Relaxed crystal structures

Ti2NiB2 (Cmmm), relaxed in r2SCAN+rVV10:
{"group": "Cmmm", "cell": {"a": 2.993, "b": 10.679, "c": 3.253}, "sites": [["Ti", "4i", 0, 0.1366, 0], ["Ni", "2c", 0.5, 0, 0.5], ["B", "4j", 0, 0.2942, 0.5]]}

Ti2FeSi2 (C2/m), relaxed in r2SCAN+rVV10:
{"group": "C2/m", "cell": {"a": 9.329, "b": 3.76, "c": 8.934, "beta": 117.81}, "sites": [["Ti", "4i", 0.0071, 0, 0.3308], ["Ti", "4i", 0.1805, 0, 0.0973], ["Fe", "4i", 0.2818, 0, 0.6272], ["Si", "4i", 0.3553, 0, 0.4189], ["Si", "4i", 0.4783, 0, 0.1223]]}

Ti3Mo2 (I4/mmm), relaxed in r2SCAN+rVV10:
{"group": "I4/mmm", "cell": {"a": 3.213, "c": 15.552}, "sites": [["Ti", "2a", 0, 0, 0], ["Ti", "4e", 0, 0, 0.19], ["Mo", "4e", 0, 0, 0.3975]]}

Ti4Fe (I4/m), relaxed in r2SCAN+rVV10:
{"group": "I4/m", "cell": {"a": 7.116, "c": 3.037}, "sites": [["Ti", "8h", 0.2249, 0.4134, 0], ["Fe", "2a", 0, 0, 0]]}

Ti13Ni2 (P-1), relaxed in r2SCAN+rVV10:
{"group": "P-1", "cell": {"a": 5.35, "b": 7.041, "c": 7.091, "alpha": 66.04, "beta": 80.49, "gamma": 83.82}, "sites": [["Ti", "1a", 0, 0, 0], ["Ti", "2i", 0.1122, 0.4738, 0.7178], ["Ti", "2i", 0.1925, 0.2401, 0.1506], ["Ti", "2i", 0.2545, 0.9449, 0.5898], ["Ti", "2i", 0.3003, 0.6565, 0.976], ["Ti", "2i", 0.4026, 0.3943, 0.3901], ["Ti", "2i", 0.5019, 0.1414, 0.791], ["Ni", "2i", 0.0591, 0.7842, 0.3826]]}

Ti3W2 (P42/mnm), relaxed in r2SCAN+rVV10:
{"group": "P4_2/mnm", "cell": {"a": 9.807, "c": 5.032}, "sites": [["Ti", "2a", 0, 0, 0], ["Ti", "8i", 0.068, 0.7374, 0], ["Ti", "8j", 0.1784, 0.1784, 0.2542], ["W", "4f", 0.3907, 0.3907, 0], ["W", "8i", 0.1281, 0.464, 0]]}

Ti2FeSi2 (C2/m), relaxed in optB88-vdW:
{"group": "C2/m", "cell": {"a": 9.373, "b": 3.785, "c": 8.958, "beta": 117.86}, "sites": [["Ti", "4i", 0.0062, 0, 0.3312], ["Ti", "4i", 0.1801, 0, 0.0982], ["Fe", "4i", 0.2802, 0, 0.6271], ["Si", "4i", 0.3543, 0, 0.4187], ["Si", "4i", 0.4776, 0, 0.123]]}
